Relaxed point defects in Sc2AuZn (Fm-3m)

Each is one defect in a periodic cell, named by the atoms that it adds and removes. Nearby atoms may have rearranged, and its site needn't be the most stable one. Unless it was free, the lattice is the bulk crystal's, which may come from another functional.

One Zn vacancy (Au12Sc24Zn11), relaxed in r2SCAN:
47
Lattice="0 6.7177 -6.7177 0 -6.7177 -6.7177 -10.0765 0 10.0765" pbc="T T T"
Au -3.409 -0.018 -9.99
Sc -1.685 -1.698 -8.413
Sc -1.674 1.698 -8.382
Zn -3.375 0 -6.773
Au -3.292 -3.359 -6.659
Zn -0.091 -3.359 -6.662
Au -3.397 3.359 -6.667
Sc -1.679 -5.105 -5.038
Sc -5.05 -1.709 -5.044
Sc -1.679 -1.613 -5.038
Sc -5.033 1.653 -5.043
Sc -1.679 1.679 -5.038
Sc -1.679 5.038 -5.038
Zn -3.268 -3.359 -3.414
Au -0.067 -3.359 -3.418
Zn -6.718 0 -3.359
Au -6.636 3.359 -3.378
Zn -3.411 3.359 -3.387
Au -3.409 0.018 -3.272
Sc -5.041 -5.008 -1.702
Sc -8.402 -1.653 -1.674
Sc -5.041 -1.71 -1.702
Sc -1.674 -1.698 -1.664
Sc -8.385 1.709 -1.674
Sc -1.685 1.698 -1.695
Sc -5.076 1.714 -1.632
Sc -5.076 5.004 -1.632
Zn -3.375 0 -0.055
Au -6.718 -6.694 0
Zn -6.718 -3.359 0
Au -6.718 -0.024 0
Zn -10.061 0 0.055
Sc -8.359 1.714 1.632
Sc -8.359 5.004 1.632
Sc -8.395 -5.008 1.702
Sc -8.395 -1.71 1.702
Sc -5.033 -1.653 1.674
Sc -5.05 1.709 1.674
Au -10.026 0.018 3.272
Zn -6.718 0 3.359
Zn -10.025 3.359 3.387
Au -6.799 3.359 3.378
Sc -8.385 -1.709 5.044
Sc -8.402 1.653 5.043
Au -10.039 3.359 6.667
Zn -10.061 0 6.773
Au -10.026 -0.018 9.99
